Relaxed structures from a DFT study of Ni on Si's site at the Si core of the basal 90° Shockley partial in SiC (P63mc)

They can include metastable forms and reference structures, such as a clean host or a free molecule. Learned potentials proposed many of the starting structures, and made any amorphous part.

The defect in the dipole's cell (C448NiSi447), relaxed in r2SCAN:
896
Lattice="19.5527 -20.1928 -1.5565 17.7566 20.1928 1.5522 0 0 12.3107" pbc="T T T"
Si 8.974 -2.387 -0.186
C 8.889 -5.505 -0.064
C 17.574 -17.964 -0.017
Si 19.366 -17.342 -0.011
C 19.453 -15.449 -0.012
Si 15.936 -14.795 -0.014
Si 21.242 -14.824 -0.012
C 15.969 -12.904 -0.013
C 21.283 -12.921 -0.014
Si 14.204 -12.276 -0.015
Si 19.511 -12.288 -0.013
Si 24.853 -12.31 -0.02
C 14.204 -10.402 -0.015
C 19.52 -10.396 -0.012
C 24.865 -10.398 -0.014
Si 12.429 -9.791 -0.016
Si 17.742 -9.765 -0.012
Si 23.084 -9.756 -0.012
Si 28.432 -9.759 -0.015
C 12.411 -7.917 -0.02
C 17.721 -7.872 -0.01
C 23.076 -7.844 -0.008
C 28.44 -7.829 -0.008
Si 8.883 -7.354 -0.037
Si 14.171 -7.283 -0.013
Si 19.49 -7.241 -0.009
Si 24.858 -7.198 -0.007
Si 30.231 -7.199 -0.015
C 14.13 -5.406 -0.009
C 19.437 -5.351 -0.006
C 24.831 -5.284 -0.001
C 30.253 -5.278 -0.017
Si 10.644 -4.888 -0.02
Si 5.408 -4.813 -0.022
Si 15.875 -4.748 -0.005
Si 21.202 -4.707 -0.006
Si 32.074 -4.682 -0.011
Si 26.621 -4.615 0.026
C 10.653 -3.056 -0.009
C 5.489 -2.926 -0.02
C 15.775 -2.857 0.003
C 21.09 -2.812 -0.006
C 32.148 -2.775 -0.015
Si 13.99 -2.254 0.004
Si 3.788 -2.238 0.01
Si 19.27 -2.2 -0.001
Si 24.666 -2.125 0.016
Si 30.355 -2.095 -0.029
C 13.788 -0.366 0.029
C 19.066 -0.314 0.003
C 24.344 -0.253 -0.015
C 36.004 -0.302 -0.006
C 26.564 -2.677 0.076
C 4.053 -0.346 0.07
Si 5.931 0.243 0.122
Si 11.993 0.229 0.072
Ni 27.243 0.41 0.315
Si 9.407 0.204 1.202
C 8.071 -3.028 1.362
C 8.969 2.095 1.413
C 20.229 -17.98 1.53
C 22.119 -15.466 1.528
C 16.804 -15.432 1.524
Si 23.919 -14.851 1.521
Si 18.582 -14.808 1.525
C 13.326 -12.881 1.526
C 18.622 -12.912 1.526
C 23.953 -12.939 1.521
Si 16.856 -12.281 1.525
Si 22.178 -12.296 1.525
C 11.549 -10.412 1.523
C 16.86 -10.397 1.525
C 22.191 -10.395 1.527
C 27.539 -10.408 1.523
Si 9.773 -9.809 1.52
Si 15.084 -9.776 1.525
Si 20.408 -9.762 1.528
Si 25.76 -9.754 1.526
C 9.764 -7.944 1.509
C 15.063 -7.893 1.525
C 20.391 -7.862 1.53
C 25.76 -7.832 1.531
Si 11.529 -7.326 1.524
Si 16.824 -7.257 1.529
Si 22.167 -7.226 1.531
Si 27.546 -7.185 1.535
C 6.256 -5.457 1.514
C 11.509 -5.464 1.528
C 16.773 -5.371 1.533
C 22.119 -5.331 1.534
C 27.549 -5.264 1.547
Si 8.029 -4.878 1.456
Si 13.242 -4.787 1.53
Si 18.527 -4.727 1.534
Si 23.893 -4.678 1.536
Si 29.369 -4.639 1.533
C 2.886 -2.871 1.54
C 13.168 -2.896 1.542
C 18.415 -2.833 1.537
C 23.783 -2.782 1.539
C 29.42 -2.729 1.532
Si 6.372 -2.359 1.525
Si 11.396 -2.311 1.526
Si 16.612 -2.217 1.543
Si 21.946 -2.18 1.537
Si 33.105 -2.168 1.526
C 1.342 -0.317 1.549
C 21.717 -0.295 1.534
C 33.343 -0.277 1.499
Si 19.908 0.327 1.542
Si 35.15 0.338 1.523
Si 29.837 0.428 1.515
Si 25.16 0.513 1.464
C 3.352 2.194 1.55
C 19.736 2.219 1.544
Si 5.181 2.796 1.544
Si 10.754 2.757 1.515
Si 16.158 2.821 1.547
Si 21.48 2.865 1.542
Si 31.846 2.896 1.538
C 5.249 4.697 1.535
C 10.689 4.66 1.531
C 16.07 4.712 1.543
C 21.401 4.747 1.545
C 31.917 4.781 1.539
Si 7.057 5.308 1.508
Si 12.471 5.316 1.54
Si 17.84 5.355 1.543
Si 23.154 5.397 1.548
Si 28.427 5.447 1.542
C 7.078 7.23 1.527
C 12.444 7.228 1.541
C 17.799 7.25 1.543
C 23.121 7.276 1.544
C 28.426 7.315 1.538
Si 10.655 7.855 1.538
Si 16.014 7.871 1.543
Si 21.344 7.885 1.543
Si 26.653 7.911 1.543
C 10.657 9.774 1.542
C 16.007 9.766 1.543
C 21.33 9.763 1.541
C 26.644 9.773 1.535
Si 14.229 10.404 1.544
Si 19.559 10.395 1.542
Si 24.869 10.38 1.538
C 24.866 12.249 1.533
C 14.25 12.311 1.547
C 19.572 12.286 1.544
Si 16.039 12.931 1.546
Si 21.347 12.898 1.541
C 16.092 14.826 1.549
C 21.388 14.78 1.542
Si 17.889 15.451 1.549
Si 27.608 -2.077 1.619
C 11.157 -0.421 1.593
C 16.397 -0.331 1.56
Si 3.15 0.302 1.566
Si 14.574 0.285 1.584
C 14.386 2.178 1.551
C 24.951 2.341 1.557
C 30.066 2.303 1.551
Si 26.701 2.927 1.586
C 26.677 4.81 1.562
C 18 17.347 1.555
Si 16.25 17.996 1.552
C 6.745 -0.523 1.758
C 28.018 -0.22 1.877
C 8.278 -0.527 2.471
Si 8.808 -2.358 2.905
Si 8.882 -7.341 3.043
C 8.878 -5.48 3.019
Si 10.618 -4.832 3.049
C 24.434 -0.246 3.018
C 30.768 -0.232 2.999
Si 32.532 0.367 3.041
Si 7.942 2.719 2.971
C 7.955 4.642 3.026
C 17.571 -17.963 3.061
Si 19.364 -17.341 3.066
C 19.451 -15.448 3.065
Si 15.95 -14.78 3.065
Si 21.24 -14.823 3.065
C 15.978 -12.895 3.065
C 21.282 -12.92 3.064
Si 14.209 -12.276 3.066
Si 19.51 -12.288 3.065
Si 24.855 -12.312 3.058
C 14.207 -10.403 3.065
C 19.52 -10.396 3.067
C 24.866 -10.399 3.064
Si 12.432 -9.795 3.062
Si 17.741 -9.766 3.066
Si 23.083 -9.758 3.066
Si 28.432 -9.758 3.064
C 12.418 -7.926 3.058
C 17.719 -7.874 3.068
C 23.074 -7.847 3.07
C 28.44 -7.828 3.074
Si 14.173 -7.284 3.062
Si 19.489 -7.242 3.069
Si 24.856 -7.202 3.071
Si 30.231 -7.199 3.074
C 14.133 -5.406 3.064
C 19.435 -5.352 3.073
C 24.827 -5.293 3.074
C 30.254 -5.279 3.081
Si 5.408 -4.819 3.064
Si 15.874 -4.746 3.072
Si 21.2 -4.709 3.073
Si 32.079 -4.688 3.073
Si 26.614 -4.626 3.081
C 5.495 -2.941 3.072
C 10.575 -2.937 3.056
C 15.772 -2.853 3.08
C 21.084 -2.816 3.074
C 32.164 -2.792 3.076
C 26.553 -2.699 3.092
Si 3.784 -2.248 3.079
Si 13.981 -2.248 3.086
Si 19.267 -2.2 3.077
Si 24.679 -2.133 3.058
Si 30.388 -2.096 3.068
C 13.703 -0.366 3.141
C 3.971 -0.35 3.109
C 19.057 -0.315 3.074
C 35.996 -0.301 3.071
Si 5.765 0.24 3.145
Si 0.5 0.321 3.091
Si 17.254 0.311 3.087
Si 22.564 0.36 3.055
C 6.068 2.131 3.066
C 11.665 2.12 3.086
C 17.076 2.204 3.083
C 22.367 2.244 3.082
C 32.702 2.259 3.07
Si 2.486 2.83 3.091
Si 13.456 2.783 3.09
Si 18.831 2.843 3.08
Si 24.09 2.914 3.105
Si 34.479 2.871 3.072
Si 29.279 3.004 3.097
C 13.379 4.681 3.081
C 18.744 4.729 3.08
C 24.039 4.786 3.093
C 29.302 4.854 3.082
Si 9.759 5.279 3.065
Si 15.159 5.336 3.082
Si 20.504 5.373 3.081
Si 25.792 5.429 3.095
Si 31.07 5.438 3.079
C 9.758 7.209 3.075
C 15.123 7.239 3.082
C 20.464 7.261 3.081
C 25.774 7.3 3.083
Si 7.978 7.864 3.07
Si 13.333 7.862 3.082
Si 18.684 7.878 3.081
Si 23.998 7.898 3.081
Si 29.31 7.916 3.078
C 13.331 9.769 3.083
C 18.672 9.765 3.081
C 23.985 9.766 3.077
Si 11.552 10.422 3.081
Si 16.899 10.4 3.082
Si 22.213 10.388 3.079
C 11.566 12.348 3.085
C 16.918 12.298 3.084
C 22.217 12.269 3.079
Si 18.699 12.918 3.083
Si 23.99 12.867 3.072
Si 13.364 12.956 3.084
C 18.752 14.808 3.086
C 13.406 14.857 3.085
Si 20.537 15.427 3.083
Si 15.217 15.471 3.087
C 15.319 17.369 3.088
Si 18.908 17.979 3.093
Si 11.823 0.22 3.188
C 27.539 2.374 3.17
Si 27.867 0.567 3.548
Si 8.34 0.213 4.293
C 8.057 -3.007 4.495
Si 29.971 0.546 4.5
C 8.797 2.081 4.502
C 20.229 -17.978 4.604
Si 22.036 -17.359 4.609
C 22.118 -15.464 4.602
C 16.806 -15.433 4.604
Si 18.584 -14.809 4.605
Si 23.919 -14.85 4.596
C 13.323 -12.887 4.604
C 18.623 -12.912 4.605
C 23.953 -12.938 4.597
Si 16.857 -12.28 4.605
Si 22.178 -12.296 4.602
C 11.55 -10.409 4.601
C 16.86 -10.396 4.606
C 22.19 -10.395 4.605
C 27.539 -10.409 4.6
Si 9.773 -9.809 4.595
Si 15.084 -9.774 4.603
Si 20.408 -9.761 4.606
Si 25.76 -9.754 4.604
C 9.765 -7.945 4.582
C 15.062 -7.89 4.603
C 20.392 -7.86 4.608
C 25.759 -7.831 4.61
Si 11.528 -7.323 4.588
Si 16.824 -7.256 4.607
Si 22.168 -7.224 4.609
Si 27.543 -7.179 4.615
C 6.257 -5.463 4.596
C 11.508 -5.458 4.582
C 16.772 -5.37 4.61
C 22.123 -5.327 4.612
C 27.531 -5.246 4.628
Si 8.02 -4.869 4.555
Si 13.248 -4.798 4.604
Si 18.527 -4.726 4.612
Si 23.901 -4.672 4.613
Si 29.334 -4.601 4.611
C 2.889 -2.865 4.62
C 13.183 -2.918 4.614
C 18.414 -2.833 4.616
C 23.805 -2.769 4.61
C 29.328 -2.626 4.609
Si 11.416 -2.364 4.626
Si 6.376 -2.299 4.608
Si 16.614 -2.217 4.619
Si 21.951 -2.175 4.61
Si 33.119 -2.171 4.604
C 1.357 -0.317 4.638
C 16.411 -0.331 4.625
C 21.703 -0.294 4.585
C 33.348 -0.279 4.593
Si 14.599 0.287 4.641
Si 19.898 0.328 4.605
Si 35.151 0.339 4.609
Si 25.116 0.385 4.627
C 3.366 2.188 4.633
C 14.401 2.18 4.624
C 19.726 2.219 4.617
C 24.962 2.282 4.64
C 30.149 2.398 4.622
Si 10.685 2.684 4.599
Si 5.201 2.782 4.627
Si 16.165 2.824 4.621
Si 21.468 2.864 4.618
Si 31.895 2.941 4.616
C 10.656 4.62 4.61
C 5.256 4.687 4.615
C 16.075 4.714 4.62
C 21.397 4.749 4.619
C 26.663 4.837 4.647
C 31.943 4.813 4.616
Si 7.064 5.294 4.588
Si 12.454 5.296 4.617
Si 17.843 5.356 4.62
Si 23.146 5.411 4.621
Si 28.427 5.45 4.628
C 7.08 7.222 4.604
C 12.436 7.216 4.618
C 17.801 7.251 4.62
C 23.117 7.286 4.619
C 28.426 7.317 4.621
Si 10.653 7.856 4.614
Si 16.015 7.871 4.62
Si 21.342 7.888 4.619
Si 26.652 7.912 4.62
C 10.657 9.774 4.618
C 16.007 9.766 4.62
C 21.328 9.765 4.618
C 26.643 9.773 4.612
Si 14.229 10.407 4.62
Si 19.557 10.396 4.62
Si 24.869 10.383 4.615
C 14.249 12.314 4.622
C 19.571 12.286 4.621
C 24.867 12.254 4.61
Si 16.039 12.932 4.622
Si 21.346 12.897 4.619
C 16.092 14.827 4.624
C 21.387 14.778 4.62
Si 17.889 15.452 4.625
C 17.999 17.35 4.631
Si 16.248 17.996 4.627
Si 27.372 -2.065 4.681
C 6.594 -0.403 4.687
Si 3.177 0.298 4.665
Si 26.671 2.98 4.677
C 11.027 -0.534 4.837
C 26.869 -0.241 4.85
C 9.484 -0.555 5.513
Si 8.974 -2.387 5.97
C 17.58 -17.964 6.139
Si 19.37 -17.342 6.145
C 19.455 -15.449 6.144
Si 15.94 -14.794 6.141
Si 21.243 -14.824 6.143
C 15.971 -12.903 6.142
C 21.283 -12.921 6.142
Si 14.206 -12.273 6.141
Si 19.512 -12.288 6.143
Si 24.853 -12.31 6.136
C 14.205 -10.4 6.141
C 19.52 -10.395 6.144
C 24.865 -10.399 6.142
Si 12.429 -9.79 6.139
Si 17.742 -9.765 6.144
Si 23.083 -9.756 6.144
Si 28.433 -9.761 6.14
C 12.412 -7.916 6.135
C 17.72 -7.872 6.145
C 23.075 -7.846 6.148
C 28.441 -7.832 6.147
Si 8.883 -7.354 6.119
Si 14.171 -7.282 6.143
Si 19.489 -7.241 6.147
Si 24.856 -7.199 6.149
Si 30.233 -7.204 6.138
C 8.889 -5.505 6.091
C 14.131 -5.405 6.147
C 30.258 -5.288 6.134
Si 10.644 -4.887 6.136
Si 5.407 -4.813 6.133
Si 32.079 -4.688 6.143
C 10.653 -3.056 6.146
C 5.489 -2.926 6.136
C 32.163 -2.784 6.137
Si 30.377 -2.106 6.126
C 24.231 -0.261 6.123
C 36.005 -0.302 6.144
C 30.668 -0.218 6.081
Si 22.49 0.351 6.141
Si 32.505 0.371 6.122
C 11.692 2.121 6.142
Si 7.953 2.723 6.09
C 7.958 4.645 6.125
Si 9.76 5.283 6.145
Si 7.978 7.863 6.146
C 19.436 -5.35 6.15
C 24.827 -5.288 6.157
Si 15.875 -4.748 6.15
Si 21.201 -4.706 6.151
Si 26.616 -4.621 6.19
C 15.776 -2.856 6.158
C 21.086 -2.81 6.15
Si 13.991 -2.254 6.16
Si 3.788 -2.238 6.165
Si 19.267 -2.197 6.154
Si 24.642 -2.117 6.178
C 13.789 -0.366 6.184
C 4.053 -0.346 6.225
C 19.06 -0.312 6.156
Si 11.994 0.229 6.227
Si 0.495 0.323 6.164
Si 17.246 0.311 6.168
C 6.099 2.14 6.183
C 17.072 2.204 6.163
C 22.346 2.246 6.154
C 32.704 2.258 6.152
C 27.514 2.357 6.222
Si 13.469 2.795 6.154
Si 18.829 2.841 6.16
Si 24.064 2.936 6.156
Si 34.483 2.869 6.155
Si 29.27 2.95 6.172
C 13.384 4.688 6.156
C 18.744 4.728 6.159
C 24.028 4.804 6.155
C 29.294 4.823 6.165
Si 15.163 5.339 6.157
Si 20.503 5.372 6.159
Si 25.781 5.449 6.174
Si 31.064 5.427 6.157
C 9.759 7.211 6.152
C 15.125 7.24 6.158
C 20.465 7.261 6.159
C 25.768 7.314 6.162
Si 13.335 7.861 6.156
Si 18.684 7.878 6.159
Si 23.994 7.903 6.159
Si 29.311 7.922 6.156
C 13.333 9.767 6.158
C 18.672 9.765 6.159
C 23.983 9.77 6.154
Si 11.555 10.417 6.158
Si 16.898 10.4 6.16
Si 22.211 10.39 6.157
C 11.572 12.336 6.161
C 16.917 12.299 6.161
C 22.216 12.269 6.157
Si 18.699 12.919 6.16
Si 23.99 12.865 6.151
Si 13.367 12.952 6.162
C 18.751 14.809 6.163
C 13.413 14.851 6.164
Si 20.538 15.43 6.162
Si 15.221 15.468 6.164
C 15.328 17.367 6.166
Si 18.91 17.98 6.173
C 26.56 -2.692 6.251
Si 5.931 0.243 6.277
Si 27.163 0.543 6.543
Si 9.407 0.204 7.357
C 8.071 -3.028 7.517
Si 8.029 -4.878 7.612
Si 25.074 0.539 7.582
C 8.969 2.096 7.568
C 20.23 -17.98 7.688
C 22.119 -15.466 7.684
C 16.806 -15.432 7.68
Si 23.919 -14.851 7.677
Si 18.584 -14.808 7.681
C 13.326 -12.881 7.68
C 18.623 -12.912 7.681
C 23.953 -12.939 7.677
Si 16.856 -12.281 7.681
Si 22.178 -12.296 7.681
C 11.549 -10.41 7.679
C 16.86 -10.397 7.681
C 22.191 -10.395 7.683
C 27.54 -10.408 7.678
Si 9.772 -9.808 7.677
Si 15.084 -9.776 7.681
Si 20.408 -9.762 7.684
Si 25.76 -9.755 7.681
C 9.764 -7.943 7.665
C 15.063 -7.893 7.681
C 20.391 -7.862 7.686
C 25.761 -7.832 7.687
Si 11.529 -7.325 7.68
Si 16.824 -7.256 7.684
Si 22.167 -7.225 7.687
Si 27.548 -7.188 7.691
C 6.256 -5.457 7.67
C 11.509 -5.464 7.684
C 16.773 -5.37 7.688
C 22.118 -5.33 7.69
C 27.556 -5.269 7.703
Si 13.242 -4.787 7.685
Si 18.527 -4.725 7.69
Si 23.891 -4.674 7.694
Si 29.384 -4.656 7.688
C 2.886 -2.871 7.696
C 13.169 -2.896 7.698
C 18.416 -2.831 7.695
C 23.774 -2.781 7.7
C 29.456 -2.76 7.687
Si 6.372 -2.359 7.681
Si 11.397 -2.311 7.682
Si 16.613 -2.216 7.7
Si 21.939 -2.173 7.695
Si 33.116 -2.172 7.681
C 11.157 -0.421 7.748
C 1.34 -0.316 7.705
C 16.4 -0.33 7.718
C 21.689 -0.292 7.694
C 33.363 -0.28 7.656
Si 3.149 0.302 7.722
Si 14.576 0.285 7.741
Si 19.897 0.329 7.701
Si 35.161 0.337 7.679
Si 29.942 0.394 7.668
C 3.352 2.194 7.705
C 14.386 2.178 7.707
C 19.726 2.22 7.699
C 30.09 2.289 7.705
C 24.908 2.394 7.705
Si 5.181 2.796 7.699
Si 10.754 2.757 7.671
Si 16.159 2.821 7.703
Si 21.469 2.866 7.697
Si 31.862 2.895 7.694
Si 26.66 3.004 7.743
C 5.248 4.697 7.69
C 10.689 4.66 7.686
C 16.071 4.712 7.699
C 21.397 4.75 7.699
C 31.923 4.782 7.694
C 26.663 4.856 7.718
Si 7.056 5.308 7.664
Si 12.471 5.316 7.695
Si 17.842 5.355 7.699
Si 23.146 5.407 7.703
Si 28.426 5.462 7.697
C 7.078 7.23 7.682
C 12.445 7.227 7.696
C 17.8 7.25 7.698
C 23.118 7.284 7.699
C 28.426 7.326 7.694
Si 10.655 7.855 7.693
Si 16.014 7.87 7.698
Si 21.342 7.888 7.698
Si 26.651 7.918 7.699
C 10.658 9.774 7.697
C 16.007 9.765 7.699
C 21.328 9.765 7.696
C 26.643 9.778 7.691
Si 14.229 10.404 7.698
Si 19.558 10.396 7.698
Si 24.867 10.383 7.693
C 14.25 12.31 7.701
C 19.571 12.287 7.699
C 24.865 12.25 7.689
Si 16.039 12.931 7.701
Si 21.346 12.899 7.696
C 16.093 14.825 7.702
C 21.388 14.781 7.697
Si 17.889 15.45 7.703
C 18.001 17.347 7.709
Si 16.252 17.996 7.705
Si 27.664 -2.091 7.755
C 6.745 -0.523 7.913
C 28.183 -0.242 7.852
C 8.277 -0.527 8.626
Si 8.808 -2.358 9.06
Si 7.942 2.719 9.127
C 17.571 -17.964 9.22
Si 19.364 -17.341 9.224
C 19.451 -15.448 9.221
Si 15.948 -14.782 9.219
Si 21.24 -14.823 9.221
C 15.976 -12.897 9.22
C 21.282 -12.92 9.22
Si 14.207 -12.278 9.221
Si 19.51 -12.288 9.221
Si 24.855 -12.312 9.213
C 14.206 -10.405 9.221
C 19.52 -10.396 9.222
C 24.867 -10.399 9.22
Si 12.431 -9.796 9.218
Si 17.741 -9.766 9.222
Si 23.084 -9.756 9.222
Si 28.433 -9.76 9.22
C 12.418 -7.927 9.214
C 17.72 -7.873 9.223
C 23.076 -7.845 9.225
C 28.441 -7.831 9.23
Si 8.882 -7.341 9.199
Si 14.173 -7.284 9.218
Si 19.489 -7.241 9.225
Si 24.859 -7.198 9.226
Si 30.234 -7.204 9.231
C 8.878 -5.48 9.174
C 14.133 -5.406 9.22
C 19.436 -5.351 9.229
C 24.832 -5.287 9.228
C 30.261 -5.288 9.239
Si 5.408 -4.819 9.219
Si 10.618 -4.832 9.204
Si 15.874 -4.746 9.227
Si 21.2 -4.707 9.23
Si 32.086 -4.696 9.229
Si 26.622 -4.617 9.231
C 5.494 -2.941 9.227
C 10.575 -2.937 9.211
C 15.772 -2.853 9.235
C 21.084 -2.813 9.235
C 32.182 -2.802 9.232
C 26.572 -2.682 9.227
Si 3.783 -2.248 9.235
Si 13.981 -2.248 9.242
Si 19.268 -2.199 9.236
Si 24.683 -2.108 9.205
Si 30.413 -2.111 9.222
C 19.061 -0.314 9.24
C 30.82 -0.251 9.167
C 35.996 -0.301 9.232
C 24.39 -0.23 9.17
Si 0.5 0.321 9.249
Si 17.256 0.312 9.248
Si 22.56 0.361 9.21
Si 32.561 0.361 9.206
C 6.068 2.131 9.222
C 11.665 2.12 9.242
C 17.076 2.204 9.241
C 22.353 2.247 9.237
C 32.712 2.256 9.227
Si 2.486 2.83 9.247
Si 13.456 2.783 9.246
Si 18.831 2.842 9.238
Si 34.485 2.871 9.229
Si 29.279 3.003 9.234
C 7.955 4.642 9.181
C 13.379 4.681 9.236
C 18.745 4.729 9.238
C 29.302 4.854 9.229
Si 9.76 5.279 9.22
Si 15.16 5.335 9.238
Si 20.504 5.373 9.239
Si 31.071 5.438 9.232
C 9.759 7.209 9.23
C 15.123 7.239 9.237
C 20.465 7.261 9.238
C 25.769 7.314 9.241
Si 7.978 7.863 9.225
Si 13.334 7.861 9.237
Si 18.685 7.878 9.237
Si 23.994 7.903 9.239
Si 29.311 7.92 9.234
C 13.332 9.768 9.238
C 18.672 9.765 9.237
C 23.982 9.769 9.233
Si 11.553 10.42 9.237
Si 16.898 10.4 9.238
Si 22.211 10.39 9.235
C 11.567 12.344 9.24
C 16.917 12.298 9.239
C 22.216 12.27 9.234
Si 18.698 12.918 9.239
Si 23.99 12.868 9.228
Si 13.365 12.952 9.239
C 18.751 14.808 9.241
C 13.41 14.852 9.24
Si 20.537 15.427 9.239
Si 15.22 15.468 9.242
C 15.327 17.366 9.242
Si 18.908 17.98 9.249
C 13.703 -0.366 9.297
C 3.971 -0.35 9.264
Si 5.765 0.24 9.301
Si 11.823 0.22 9.343
C 27.53 2.391 9.269
Si 24.067 2.937 9.25
C 24.029 4.806 9.251
Si 25.781 5.448 9.254
Si 27.878 0.581 9.528
Si 8.34 0.213 10.448
Si 29.949 0.541 10.614
C 9.765 -7.946 10.738
Si 11.528 -7.323 10.743
C 11.507 -5.458 10.737
Si 8.02 -4.869 10.71
C 8.057 -3.007 10.651
Si 25.162 0.412 10.748
C 8.797 2.081 10.658
Si 7.064 5.294 10.743
C 20.228 -17.978 10.761
Si 22.035 -17.36 10.765
C 22.118 -15.464 10.758
C 16.802 -15.435 10.759
Si 18.581 -14.81 10.761
Si 23.919 -14.85 10.752
C 13.32 -12.893 10.759
C 18.622 -12.913 10.76
C 23.953 -12.938 10.752
Si 16.856 -12.281 10.76
Si 22.178 -12.295 10.757
C 11.549 -10.413 10.756
C 16.859 -10.397 10.761
C 22.191 -10.394 10.76
C 27.539 -10.409 10.755
Si 9.773 -9.81 10.751
Si 15.084 -9.775 10.759
Si 20.409 -9.761 10.761
Si 25.76 -9.753 10.759
C 15.062 -7.891 10.759
C 20.393 -7.859 10.763
C 25.76 -7.829 10.764
Si 16.824 -7.256 10.762
Si 22.17 -7.222 10.764
Si 27.544 -7.177 10.768
C 6.257 -5.463 10.751
C 16.772 -5.371 10.766
C 22.127 -5.324 10.767
C 27.534 -5.243 10.779
Si 13.248 -4.798 10.759
Si 18.526 -4.726 10.768
Si 23.905 -4.666 10.766
Si 29.336 -4.6 10.762
C 2.889 -2.865 10.776
C 13.183 -2.918 10.769
C 18.413 -2.834 10.773
C 23.816 -2.762 10.764
C 29.335 -2.628 10.755
Si 11.415 -2.364 10.782
Si 6.376 -2.299 10.763
Si 16.614 -2.217 10.775
Si 21.961 -2.175 10.767
Si 33.119 -2.171 10.765
Si 27.392 -2.038 10.813
C 6.593 -0.403 10.842
C 1.357 -0.317 10.796
C 16.411 -0.331 10.783
C 21.732 -0.292 10.76
C 33.348 -0.279 10.767
C 26.88 -0.212 10.801
Si 3.177 0.297 10.821
Si 14.6 0.287 10.798
Si 19.913 0.328 10.772
Si 35.15 0.338 10.774
C 3.367 2.188 10.789
C 14.402 2.18 10.78
C 19.731 2.219 10.778
C 24.955 2.295 10.768
C 30.142 2.388 10.761
Si 10.685 2.685 10.754
Si 5.201 2.782 10.783
Si 16.166 2.825 10.778
Si 21.473 2.863 10.777
Si 31.889 2.935 10.766
Si 26.671 2.965 10.802
C 10.656 4.62 10.766
C 5.256 4.687 10.77
C 16.075 4.714 10.776
C 21.399 4.748 10.779
C 26.663 4.834 10.789
C 31.939 4.808 10.769
Si 12.454 5.296 10.772
Si 17.843 5.356 10.776
Si 23.147 5.411 10.784
Si 28.424 5.446 10.777
C 7.08 7.222 10.76
C 12.436 7.216 10.773
C 17.801 7.251 10.776
C 23.118 7.286 10.78
C 28.426 7.315 10.773
Si 10.653 7.856 10.77
Si 16.015 7.871 10.775
Si 21.342 7.888 10.777
Si 26.652 7.911 10.778
C 10.658 9.774 10.774
C 16.007 9.766 10.776
C 21.328 9.765 10.774
C 26.643 9.772 10.769
Si 14.229 10.406 10.776
Si 19.557 10.396 10.776
Si 24.869 10.383 10.771
C 14.249 12.313 10.779
C 19.57 12.286 10.777
C 24.867 12.254 10.766
Si 16.039 12.932 10.779
Si 21.346 12.897 10.775
C 16.093 14.826 10.781
C 21.387 14.778 10.776
Si 17.889 15.452 10.781
C 18 17.35 10.787
Si 16.249 17.996 10.785
C 11.027 -0.534 10.992
C 9.484 -0.555 11.668
C 30.599 -0.205 12.241
Si 7.953 2.723 12.246
Si 0.494 0.323 12.322
Si 17.249 0.311 12.325
Si 22.543 0.358 12.309
Si 32.471 0.375 12.283
C 6.099 2.14 12.338
C 11.691 2.121 12.298
C 17.074 2.203 12.32
C 22.368 2.245 12.315
C 27.499 2.33 12.327
C 32.69 2.258 12.308
Si 13.468 2.795 12.309
Si 18.832 2.84 12.317
Si 24.093 2.919 12.305
Si 29.258 2.929 12.307
Si 34.475 2.867 12.311
C 7.958 4.645 12.281
C 13.384 4.688 12.311
C 18.745 4.728 12.316
C 24.039 4.789 12.318
C 29.285 4.812 12.313
Si 9.76 5.283 12.3
Si 15.162 5.339 12.313
Si 20.505 5.371 12.316
Si 25.794 5.428 12.331
Si 31.06 5.419 12.309
C 9.759 7.211 12.308
C 15.125 7.241 12.313
C 20.465 7.26 12.315
C 25.773 7.3 12.32
Si 7.978 7.863 12.302
Si 13.335 7.861 12.311
Si 18.684 7.878 12.315
Si 23.998 7.898 12.317
Si 29.309 7.917 12.311
C 13.333 9.767 12.314
C 18.672 9.765 12.315
C 23.985 9.766 12.311
Si 11.554 10.417 12.315
Si 16.898 10.4 12.315
Si 22.212 10.388 12.313
C 11.572 12.336 12.32
C 16.917 12.299 12.317
C 22.217 12.268 12.312
Si 18.699 12.919 12.316
Si 23.991 12.864 12.307
Si 13.367 12.952 12.32
C 18.751 14.809 12.319
C 13.413 14.851 12.324
Si 20.538 15.43 12.318
Si 15.221 15.468 12.321
C 15.328 17.367 12.325
Si 18.91 17.98 12.329
